Relaxed structures from a DFT study of S on O's site in HfO2 (P21/c); at a 3-fold site of O

They can include metastable forms, forms that only their symmetry keeps from distorting, and reference structures, such as a clean host or a free molecule. Many lattices were held, and may come from another functional. Learned potentials proposed many of the starting structures, and made any amorphous part.

A supercell with the defect (32 Hf, 63 O and 1 S atoms), relaxed in r2SCAN:
96
Lattice="1.7293 0 -10.4475 9.3624 0 5.2101 -5.1136 -10.3633 0.0068" pbc="T T T"
S -1.57 -8.277 -9.103
Hf -2.649 -10.361 -8.827
O -0.582 -5.819 -8.731
O 4.31 -0.853 -8.647
O 1.09 -9.003 -7.924
O 1.078 -3.834 -7.919
O 1.626 -6.499 -7.722
O 1.47 -1.4 -7.677
O 3.356 -4.335 -6.999
O -1.912 -9.746 -6.788
Hf -0.017 -5.383 -6.759
Hf 5.086 -5.386 -6.758
Hf 5.049 -0.215 -6.731
Hf -2.907 -8.025 -6.341
Hf 2.208 -7.998 -6.289
Hf 2.19 -2.827 -6.266
Hf 7.273 -2.796 -6.336
O -1.165 -6.963 -6.101
O 3.942 -6.943 -6.056
O 3.954 -1.812 -6.049
O 5.72 -9.157 -5.353
O 0.608 -9.109 -5.325
O 0.614 -3.936 -5.314
O 5.723 -3.91 -5.339
O 6.194 -6.368 -5.177
O 1.12 -6.44 -5.13
O 1.104 -1.256 -5.09
O 6.216 -1.239 -5.129
O -2.222 -8.57 -4.363
O 2.929 -8.629 -4.393
O 2.917 -3.443 -4.37
O 7.972 -3.397 -4.405
Hf -0.463 -7.555 -4.15
Hf 4.697 -7.581 -4.149
Hf -0.46 -2.381 -4.125
Hf 4.663 -2.383 -4.135
Hf 9.712 -2.425 -4.149
Hf 1.754 -10.152 -3.7
Hf -3.358 -10.134 -3.69
Hf 1.762 -4.99 -3.692
Hf 6.892 -4.977 -3.714
O -1.612 -6.002 -3.458
O 3.495 -6.054 -3.448
O 8.601 -0.852 -3.44
O 3.494 -0.829 -3.439
O 5.209 -9.077 -2.691
O 0.179 -9.023 -2.723
O 5.312 -3.855 -2.729
O 0.187 -3.846 -2.712
O 0.677 -6.524 -2.525
O 5.785 -6.516 -2.523
O 0.684 -1.336 -2.491
O 5.789 -1.342 -2.511
O 2.453 -9.545 -1.769
O 7.593 -4.355 -1.78
O 2.489 -4.349 -1.785
O -2.637 -9.505 -1.738
Hf -0.899 -5.388 -1.54
Hf 4.235 -5.409 -1.542
Hf 4.222 -0.2 -1.532
Hf 9.303 -0.215 -1.495
Hf 1.339 -7.982 -1.11
Hf 1.325 -2.818 -1.096
Hf 6.428 -2.813 -1.094
O -2.003 -6.948 -0.821
O 3.078 -6.945 -0.848
O 8.162 -1.765 -0.824
O 3.054 -1.73 -0.829
O -0.244 -9.073 -0.094
O 4.854 -9.109 -0.096
O -0.263 -3.925 -0.103
O 4.857 -3.919 -0.117
O 0.352 -6.37 0.064
O 5.372 -6.432 0.08
O 0.209 -1.32 0.117
O 5.357 -1.232 0.095
O 2.046 -8.598 0.827
O 2.064 -3.414 0.816
O 7.155 -3.428 0.824
Hf 3.801 -7.553 1.068
Hf -1.092 -7.455 1.114
Hf 3.798 -2.352 1.075
Hf 0.9 -10.141 1.535
Hf 5.999 -4.961 1.504
Hf 0.926 -4.918 1.53
O 2.649 -6.008 1.772
O 7.745 -0.844 1.769
O 4.431 -9.018 2.496
O 4.428 -3.834 2.488
O 4.946 -6.51 2.696
O 4.907 -1.325 2.699
O 1.633 -9.529 3.439
O 6.72 -4.339 3.433
Hf 8.47 -0.23 3.688
Hf 5.568 -7.947 4.093
O 7.286 -1.752 4.382

A supercell with the defect (32 Hf, 63 O and 1 S atoms), relaxed in HSE06:
96
Lattice="1.7293 0 -10.4475 9.3624 0 5.2101 -5.1136 -10.3633 0.0068" pbc="T T T"
S -1.57 -8.285 -9.122
Hf 2.468 -0.003 -8.828
O -0.592 -5.833 -8.713
O 4.301 -0.871 -8.629
O 1.1 -9.001 -7.933
O 1.087 -3.836 -7.927
O 1.617 -6.497 -7.718
O 1.463 -1.398 -7.668
O 3.367 -4.317 -7.016
O -1.901 -9.732 -6.807
Hf -0.021 -5.383 -6.76
Hf 5.083 -5.387 -6.757
Hf 5.047 -0.22 -6.729
Hf -2.903 -8.029 -6.339
Hf 2.211 -7.999 -6.289
Hf 2.192 -2.829 -6.265
Hf 7.277 -2.798 -6.337
O -1.173 -6.953 -6.089
O 3.931 -6.927 -6.039
O 3.941 -1.794 -6.029
O 5.727 -9.154 -5.364
O 0.618 -9.109 -5.333
O 0.624 -3.935 -5.322
O 5.731 -3.906 -5.347
O 6.184 -6.367 -5.171
O 1.11 -6.442 -5.123
O 1.093 -1.256 -5.08
O 6.206 -1.242 -5.12
O -2.213 -8.585 -4.377
O 2.939 -8.645 -4.41
O 2.927 -3.46 -4.387
O 7.984 -3.417 -4.424
Hf -0.467 -7.555 -4.151
Hf 4.696 -7.583 -4.151
Hf -0.465 -2.379 -4.124
Hf 4.659 -2.383 -4.134
Hf 9.707 -2.426 -4.15
Hf 1.758 -10.152 -3.7
Hf -3.356 -10.134 -3.688
Hf 1.766 -4.991 -3.691
Hf 6.894 -4.976 -3.713
O 3.487 -6.07 -3.432
O -1.621 -6.017 -3.445
O 8.589 -0.871 -3.422
O 3.483 -0.844 -3.421
O 5.216 -9.084 -2.697
O 0.188 -9.025 -2.73
O 5.323 -3.858 -2.736
O 0.199 -3.848 -2.72
O 0.668 -6.523 -2.52
O 5.779 -6.52 -2.518
O 0.672 -1.335 -2.481
O 5.778 -1.341 -2.502
O -2.629 -9.491 -1.751
O 2.463 -9.529 -1.786
O 2.499 -4.334 -1.8
O 7.602 -4.339 -1.794
Hf -0.902 -5.389 -1.542
Hf 4.233 -5.411 -1.544
Hf 4.217 -0.201 -1.531
Hf 9.298 -0.215 -1.495
Hf 1.342 -7.983 -1.11
Hf 1.329 -2.819 -1.095
Hf 6.432 -2.813 -1.093
O -2.009 -6.933 -0.81
O 3.069 -6.931 -0.833
O 3.043 -1.715 -0.812
O 8.15 -1.748 -0.805
O -0.235 -9.069 -0.101
O 4.863 -9.107 -0.103
O -0.253 -3.924 -0.111
O 4.868 -3.916 -0.125
O 0.345 -6.372 0.07
O 5.361 -6.432 0.087
O 0.198 -1.321 0.128
O 5.345 -1.231 0.103
O 2.056 -8.614 0.81
O 2.074 -3.429 0.8
O 7.165 -3.443 0.807
Hf 3.797 -7.552 1.066
Hf -1.093 -7.451 1.116
Hf 3.795 -2.352 1.075
Hf 0.904 -10.138 1.536
Hf 6.003 -4.96 1.503
Hf 0.931 -4.917 1.53
O 2.64 -6.023 1.788
O 7.733 -0.86 1.787
O 4.442 -9.018 2.487
O 4.439 -3.835 2.481
O 4.936 -6.507 2.702
O 4.898 -1.324 2.707
O 1.642 -9.513 3.422
O 6.731 -4.323 3.415
Hf 8.464 -0.229 3.69
Hf 5.571 -7.946 4.088
O 7.275 -1.735 4.401

A supercell with the defect (32 Hf, 63 O and 1 S atoms), relaxed in PBEsol:
96
Lattice="1.7293 0 -10.4475 9.3624 0 5.2101 -5.1136 -10.3633 0.0068" pbc="T T T"
S -1.585 -8.256 -9.089
Hf -2.651 -10.355 -8.831
O -0.582 -5.819 -8.728
O 4.311 -0.845 -8.652
O 1.085 -9.003 -7.922
O 1.079 -3.832 -7.917
O 1.627 -6.498 -7.721
O 1.471 -1.399 -7.678
O 3.358 -4.334 -7.001
O -1.91 -9.747 -6.797
Hf -0.014 -5.387 -6.758
Hf 5.087 -5.39 -6.76
Hf 5.052 -0.218 -6.732
Hf -2.906 -8.03 -6.345
Hf 2.208 -8.002 -6.288
Hf 2.189 -2.831 -6.267
Hf 7.27 -2.801 -6.337
O -1.166 -6.961 -6.098
O 3.943 -6.944 -6.054
O 3.952 -1.809 -6.048
O 5.727 -9.162 -5.35
O 0.61 -9.11 -5.324
O 0.616 -3.937 -5.312
O 5.723 -3.91 -5.337
O 6.195 -6.365 -5.179
O 1.121 -6.44 -5.13
O 1.104 -1.254 -5.091
O 6.217 -1.238 -5.131
O -2.217 -8.574 -4.37
O 2.935 -8.63 -4.395
O 2.921 -3.445 -4.372
O 7.976 -3.399 -4.409
Hf -0.461 -7.551 -4.149
Hf 4.704 -7.577 -4.147
Hf -0.457 -2.377 -4.125
Hf 4.666 -2.378 -4.134
Hf 9.715 -2.42 -4.149
Hf -3.36 -10.129 -3.69
Hf 1.753 -10.147 -3.701
Hf 1.761 -4.986 -3.692
Hf 6.89 -4.972 -3.714
O -1.617 -6.007 -3.453
O 3.494 -6.057 -3.445
O 8.6 -0.852 -3.438
O 3.492 -0.83 -3.436
O 5.207 -9.076 -2.69
O 0.179 -9.022 -2.721
O 5.314 -3.854 -2.727
O 0.187 -3.848 -2.711
O 0.675 -6.525 -2.526
O 5.785 -6.514 -2.523
O 0.683 -1.339 -2.494
O 5.79 -1.342 -2.512
O 2.456 -9.545 -1.771
O 7.596 -4.354 -1.782
O 2.491 -4.349 -1.787
O -2.636 -9.504 -1.739
Hf -0.899 -5.396 -1.538
Hf 4.237 -5.414 -1.54
Hf 4.224 -0.206 -1.531
Hf 9.306 -0.219 -1.494
Hf 1.335 -7.987 -1.109
Hf 1.322 -2.824 -1.097
Hf 6.427 -2.818 -1.095
O -2.008 -6.951 -0.813
O 3.074 -6.945 -0.844
O 8.16 -1.765 -0.821
O 3.051 -1.731 -0.829
O -0.247 -9.075 -0.092
O 4.856 -9.108 -0.095
O -0.262 -3.927 -0.101
O 4.857 -3.919 -0.116
O 0.35 -6.37 0.062
O 5.372 -6.432 0.08
O 0.208 -1.321 0.112
O 5.357 -1.231 0.093
O 2.047 -8.599 0.825
O 2.065 -3.414 0.815
O 7.159 -3.431 0.82
Hf -1.094 -7.454 1.117
Hf 3.803 -7.549 1.069
Hf 3.799 -2.347 1.074
Hf 0.898 -10.136 1.534
Hf 5.997 -4.958 1.504
Hf 0.922 -4.915 1.529
O 2.646 -6.009 1.773
O 7.741 -0.846 1.771
O 4.43 -9.019 2.498
O 4.428 -3.834 2.489
O 4.944 -6.513 2.696
O 4.906 -1.326 2.698
O 1.634 -9.529 3.436
O 6.721 -4.339 3.431
Hf 8.471 -0.237 3.687
Hf 5.564 -7.952 4.096
O 7.283 -1.752 4.384

A supercell with the defect (32 Hf, 63 O and 1 S atoms), relaxed in RPBE:
96
Lattice="1.7293 0 -10.4475 9.3624 0 5.2101 -5.1136 -10.3633 0.0068" pbc="T T T"
Hf 0.353 -2.424 -9.36
S -1.596 -8.23 -9.048
Hf -2.643 -10.349 -8.84
O -0.558 -5.786 -8.768
O 4.339 -0.793 -8.696
O 1.071 -9.005 -7.915
O 1.066 -3.827 -7.906
O 1.64 -6.507 -7.731
O 1.486 -1.402 -7.692
O 3.328 -4.379 -6.96
O -1.933 -9.775 -6.756
Hf -0.011 -5.385 -6.76
Hf 5.089 -5.387 -6.762
Hf 5.05 -0.204 -6.739
Hf -2.906 -8.021 -6.344
Hf 2.208 -7.999 -6.288
Hf 2.191 -2.823 -6.266
Hf 7.266 -2.795 -6.335
O -1.145 -6.988 -6.123
O 3.972 -6.985 -6.094
O 3.983 -1.848 -6.095
O 5.722 -9.166 -5.335
O 0.595 -9.11 -5.317
O 0.601 -3.942 -5.304
O 5.711 -3.918 -5.327
O 6.209 -6.365 -5.187
O 1.136 -6.435 -5.14
O 1.118 -1.252 -5.101
O 6.23 -1.23 -5.143
O 2.91 -8.591 -4.358
O 7.941 -3.352 -4.362
O -2.241 -8.539 -4.333
O 2.895 -3.402 -4.335
Hf -0.46 -7.554 -4.149
Hf 4.702 -7.577 -4.146
Hf -0.456 -2.384 -4.128
Hf 4.669 -2.382 -4.138
Hf 1.753 -10.152 -3.701
Hf -3.359 -10.134 -3.691
Hf 1.759 -4.988 -3.692
Hf 6.894 -4.979 -3.712
O -1.594 -5.972 -3.482
O 3.515 -6.017 -3.485
O 3.517 -0.796 -3.475
O 8.629 -0.811 -3.478
O 5.196 -9.065 -2.682
O 0.166 -9.019 -2.713
O 0.169 -3.844 -2.701
O 5.299 -3.849 -2.719
O 0.689 -6.529 -2.533
O 5.788 -6.508 -2.525
O 0.7 -1.343 -2.505
O 5.806 -1.346 -2.523
O 2.43 -9.585 -1.732
O -2.66 -9.542 -1.699
O 2.463 -4.384 -1.75
O 7.573 -4.395 -1.747
Hf -0.901 -5.391 -1.536
Hf 4.235 -5.406 -1.539
Hf 4.226 -0.203 -1.534
Hf 9.309 -0.216 -1.496
Hf 1.337 -7.984 -1.109
Hf 1.321 -2.819 -1.096
Hf 6.426 -2.815 -1.096
O 3.1 -6.983 -0.882
O 3.078 -1.769 -0.866
O 8.189 -1.807 -0.863
O -1.991 -6.986 -0.84
O -0.26 -9.084 -0.086
O 4.841 -9.113 -0.085
O -0.276 -3.931 -0.092
O 4.841 -3.923 -0.106
O 0.361 -6.369 0.054
O 5.387 -6.43 0.073
O 0.223 -1.315 0.099
O 5.374 -1.231 0.082
O 2.019 -8.56 0.864
O 2.037 -3.373 0.857
O 7.132 -3.394 0.858
Hf 3.804 -7.555 1.07
Hf -1.096 -7.467 1.109
Hf 3.8 -2.351 1.073
Hf 0.898 -10.144 1.534
Hf 5.995 -4.964 1.507
Hf 0.919 -4.92 1.531
O 2.673 -5.97 1.734
O 7.77 -0.808 1.731
O 4.415 -9.017 2.511
O 4.412 -3.831 2.497
O 4.96 -6.522 2.689
O 4.92 -1.33 2.687
O 1.609 -9.569 3.474
O 6.693 -4.377 3.473
Hf 8.475 -0.234 3.684
Hf 5.564 -7.953 4.107
O 7.309 -1.792 4.345

A supercell with the defect (48 Hf, 95 O and 1 S atoms), relaxed in r2SCAN:
144
Lattice="-4.2489 10.3633 -5.2169 4.2489 10.3633 5.2169 11.0918 -5.1816 -5.2374" pbc="T T T"
Hf 7.575 5.179 -8.841
O 6.073 6.458 -7.922
O 6.649 9.027 -7.751
O 6.578 3.758 -7.694
O 8.436 0.815 -7.01
O 3.32 6.013 -6.997
O 8.457 11.189 -7.014
O 8.307 5.783 -6.803
Hf 5.101 10.122 -6.768
Hf 5.047 4.962 -6.714
Hf 7.325 7.515 -6.365
Hf 7.296 2.336 -6.285
Hf 2.182 7.563 -6.307
O 9.044 -1.761 -6.064
O 9.068 3.348 -6.073
O 9.065 8.583 -6.122
O 3.903 3.426 -6.024
O -1.206 8.647 -6.018
O 3.916 8.62 -6.048
O 10.833 -3.976 -5.366
O 5.722 1.236 -5.326
O 10.856 1.275 -5.347
O 0.614 6.45 -5.326
O 5.715 6.432 -5.325
O 10.834 6.435 -5.347
O 5.713 11.604 -5.346
O 10.837 11.601 -5.344
O 0.63 11.658 -5.316
O 6.217 3.915 -5.111
O 1.104 9.13 -5.113
O 6.234 9.092 -5.144
O 8.031 1.73 -4.388
O 2.92 6.931 -4.399
O 8.01 6.969 -4.399
O 2.916 12.126 -4.401
O 7.998 12.08 -4.429
Hf 9.806 -2.401 -4.16
Hf 9.776 2.794 -4.153
Hf 4.666 7.982 -4.153
Hf 9.762 7.985 -4.163
Hf 9.704 13.109 -4.152
Hf 4.653 2.803 -4.127
Hf -0.466 7.997 -4.13
Hf 4.663 13.173 -4.144
Hf -0.221 13.277 -4.112
S -2.432 12.448 -3.874
Hf 6.875 0.195 -3.696
Hf 12.026 0.225 -3.732
Hf 1.756 5.41 -3.698
Hf 6.878 5.404 -3.723
Hf 11.975 5.401 -3.719
Hf 1.771 10.581 -3.685
Hf 6.849 10.555 -3.715
Hf 11.974 10.563 -3.717
Hf 6.872 15.761 -3.711
O 8.599 -0.884 -3.45
O 8.613 4.343 -3.471
O 8.604 9.521 -3.465
O 3.488 4.338 -3.431
O -1.672 9.505 -3.412
O 3.499 9.515 -3.439
O 3.514 14.717 -3.444
O 8.59 14.672 -3.436
O 5.302 1.331 -2.715
O 10.426 1.326 -2.744
O 0.18 6.524 -2.719
O 5.301 6.518 -2.724
O 10.405 6.518 -2.742
O 0.231 11.726 -2.7
O 5.296 11.695 -2.731
O 10.399 11.665 -2.738
O 5.302 16.892 -2.73
O 5.79 -1.33 -2.503
O 5.798 3.843 -2.522
O 10.906 3.841 -2.529
O 0.688 3.86 -2.514
O 0.662 9.037 -2.513
O 5.8 9.022 -2.517
O 10.901 9.012 -2.525
O 0.765 14.241 -2.495
O 5.8 14.199 -2.51
O 7.613 0.839 -1.803
O 2.485 6.037 -1.781
O 7.604 6.031 -1.804
O 12.7 6.021 -1.813
O 2.511 11.214 -1.784
O 7.601 11.213 -1.81
O 2.526 16.426 -1.791
O 2.48 0.872 -1.739
Hf 4.219 -0.198 -1.515
Hf -0.901 4.98 -1.526
Hf 4.23 4.981 -1.537
Hf 9.342 4.973 -1.549
Hf -0.931 10.138 -1.502
Hf 4.233 10.147 -1.529
Hf 9.334 10.142 -1.548
Hf -0.884 15.345 -1.54
Hf 4.242 15.33 -1.53
Hf 1.318 2.425 -1.118
Hf 6.47 2.374 -1.121
Hf 11.523 2.364 -1.12
Hf 1.319 7.575 -1.092
Hf 6.441 7.559 -1.102
Hf 11.556 7.554 -1.1
Hf 1.336 12.731 -1.072
Hf 6.432 12.726 -1.09
Hf 1.324 17.921 -1.076
O 8.199 3.428 -0.854
O 3.112 3.424 -0.816
O 13.26 3.421 -0.849
O 3.063 8.629 -0.831
O 8.169 8.633 -0.83
O 3.068 13.811 -0.827
O 9.979 6.436 -0.123
O 4.866 6.466 -0.108
O 4.866 11.621 -0.111
O 10.481 3.925 0.089
O 0.21 3.999 0.055
O 5.471 4.005 0.062
O 0.236 9.126 0.097
O 5.37 9.123 0.107
O 10.48 9.102 0.093
O 0.252 14.283 0.099
O 5.368 14.301 0.103
O 0.198 19.402 0.119
O 7.189 6.949 0.802
O 12.296 6.909 0.804
O 2.031 6.989 0.832
O 2.058 12.105 0.818
O 7.165 12.097 0.831
O 2.052 17.279 0.828
Hf 3.794 8.004 1.081
Hf 8.917 8.006 1.078
Hf 3.794 13.177 1.077
Hf 6.048 5.459 1.526
Hf 5.996 10.584 1.537
O 2.814 4.552 1.702
O 2.629 9.532 1.774
O 7.732 9.517 1.809
O 2.624 14.692 1.786
O 4.475 6.565 2.519
O 4.431 11.717 2.496
O 4.929 9.052 2.731
Hf 3.337 10.137 3.691
